Relaxed crystal structures

Mg3O(OH)4 (P-3m1), relaxed in vdW-DF-cx:
{"group": "P-3m1", "cell": {"a": 3.107, "c": 12.032}, "sites": [["Mg", "1a", 0, 0, 0], ["Mg", "2d", "1/3", "2/3", 0.3988], ["O", "1b", 0, 0, 0.5], ["O", "2d", "1/3", "2/3", 0.0875], ["O", "2d", "1/3", "2/3", 0.6886], ["H", "2d", "1/3", "2/3", 0.1681], ["H", "2d", "1/3", "2/3", 0.7694]]}

Mg(OH)2 (P-3m1), relaxed in vdW-DF-cx:
{"group": "P-3m1", "cell": {"a": 3.164, "c": 4.637}, "sites": [["Mg", "1a", 0, 0, 0], ["O", "2d", "1/3", "2/3", 0.2249], ["H", "2d", "1/3", "2/3", 0.4347]]}

Mg(OH)2 (Pmn21), relaxed in vdW-DF-cx:
{"group": "Pmn2_1", "cell": {"a": 3.048, "b": 5.246, "c": 5.426}, "sites": [["Mg", "2a", 0, 0.1432, 0], ["O", "2a", 0, 0.0838, 0.3727], ["O", "2a", 0, 0.5901, 0.4959], ["H", "2a", 0, 0.269, 0.4197], ["H", "2a", 0, 0.5343, 0.6682]]}

Mg(OH)2·H2O (Cm), relaxed in vdW-DF-cx:
{"group": "Cm", "cell": {"a": 5.438, "b": 3.207, "c": 7.742, "beta": 109.51}, "sites": [["Mg", "2a", 0, 0, 0], ["O", "2a", 0.4004, 0, 0.1354], ["O", "2a", 0.5907, 0, 0.8497], ["O", "2a", 0.0881, 0, 0.5138], ["H", "2a", 0.2269, 0, 0.4595], ["H", "2a", 0.1878, 0, 0.6458], ["H", "2a", 0.4667, 0, 0.2683], ["H", "2a", 0.5653, 0, 0.7195]]}

Mg(OH)2·H2O (C2), relaxed in vdW-DF-cx:
{"group": "C2", "cell": {"a": 5.462, "b": 3.172, "c": 8.251, "beta": 116.66}, "sites": [["Mg", "2a", 0, 0, 0], ["O", "4c", 0.4374, 0.0011, 0.1424], ["H", "4c", 0.4722, 0.051, 0.2672], ["O", "2b", 0, 0.7475, 0.5], ["H", "4c", 0.1481, 0.9368, 0.5778]]}

Mg(OH)2·H2O (P1), relaxed in vdW-DF-cx:
{"group": "P1", "cell": {"a": 3.176, "b": 3.209, "c": 7.261, "alpha": 91.98, "beta": 88.77, "gamma": 121.52}, "sites": [["Mg", "1a", 0, 0, 0], ["O", "1a", 0.3252, 0.6779, 0.133], ["O", "1a", 0.6453, 0.2876, 0.8409], ["O", "1a", 0.6171, 0.7608, 0.5241], ["H", "1a", 0.3608, 0.698, 0.2666], ["H", "1a", 0.6797, 0.4626, 0.7281], ["H", "1a", 0.9569, 0.9891, 0.4841], ["H", "1a", 0.5798, 0.9307, 0.6359]]}

Mg(OH)2 (Cm), relaxed in vdW-DF-cx:
{"group": "Im", "cell": {"a": 5.294, "b": 9.635, "c": 3.074, "beta": 89.62}, "sites": [["Mg", "4b", 0, 0.1488, 0], ["O", "2a", 0.1192, 0, 0.51], ["O", "2a", 0.6944, 0, 1.0337], ["O", "4b", 0.3628, 0.2319, 0.0003], ["H", "2a", 0.3032, 0, 0.5173], ["H", "2a", 0.667, 0, 0.3496], ["H", "4b", 0.475, 0.1492, -0.004]]}

Mg(OH)2 (Fdd2), relaxed in vdW-DF-cx:
{"group": "Fdd2", "cell": {"a": 6.068, "b": 8.031, "c": 6.051}, "sites": [["Mg", "8a", 0, 0, 0], ["O", "16b", 0.0007, 0.2428, 0.5072], ["H", "16b", 0.0962, 0.17, 0.6001]]}

Mg(OH)2 (I41/amd), relaxed in vdW-DF-cx:
{"group": "I4_1/amd", "origin": 1, "cell": {"a": 4.181, "c": 7.464}, "sites": [["Mg", "4a", 0, 0, 0], ["O", "8e", 0, 0, 0.2817], ["H", "8d", 0, 0.25, 0.625]]}
